Relaxed structures: Co4Ga

In Co4Ga, the spins of the Co atoms were started parallel, alternating in sign from one plane of Co to the next, or absent. The atoms, the lattice and the sizes of the moments relaxed in each state.

Co4Ga (I4/m), spins ferromagnetic, relaxed in PBEsol (our DFT code):
{"group": "I4/m", "cell": {"a": 5.551, "c": 3.522}, "sites": [["Co", "8h", 0.0953, 0.6962, 0.5], ["Ga", "2a", 0, 0, 0]]}

Co4Ga (I4/m), spins ferromagnetic, relaxed in r2SCAN (VASP) (doubtful):
{"group": "I4/m", "cell": {"a": 5.609, "c": 3.619}, "sites": [["Co", "8h", 0.0969, 0.6958, 0.5], ["Ga", "2a", 0, 0, 0]]}

Co4Ga (I4/m), spins alternating (001) planes, relaxed in PBEsol (our DFT code):
{"group": "I4/m", "cell": {"a": 5.501, "c": 3.477}, "sites": [["Co", "8h", 0.099, 0.3079, 0.5], ["Ga", "2a", 0, 0, 0]]}

Co4Ga (I4/m), spins alternating (001) planes, relaxed in r2SCAN (VASP) (doubtful: it relaxed to a cell whose proportions differ from the given one's by over 8%):
{"group": "I4/m", "cell": {"a": 5.454, "c": 3.856}, "sites": [["Co", "8h", 0.0902, 0.3011, 0.5], ["Ga", "2a", 0, 0, 0]]}

Co4Ga (I4/m), no spin, relaxed in PBEsol (our DFT code):
{"group": "I4/m", "cell": {"a": 5.501, "c": 3.478}, "sites": [["Co", "8h", 0.099, 0.6921, 0.5], ["Ga", "2a", 0, 0, 0]]}

Co4Ga (I4/m), no spin, relaxed in r2SCAN (VASP):
{"group": "I4/m", "cell": {"a": 5.506, "c": 3.492}, "sites": [["Co", "8h", 0.0984, 0.6919, 0.5], ["Ga", "2a", 0, 0, 0]]}
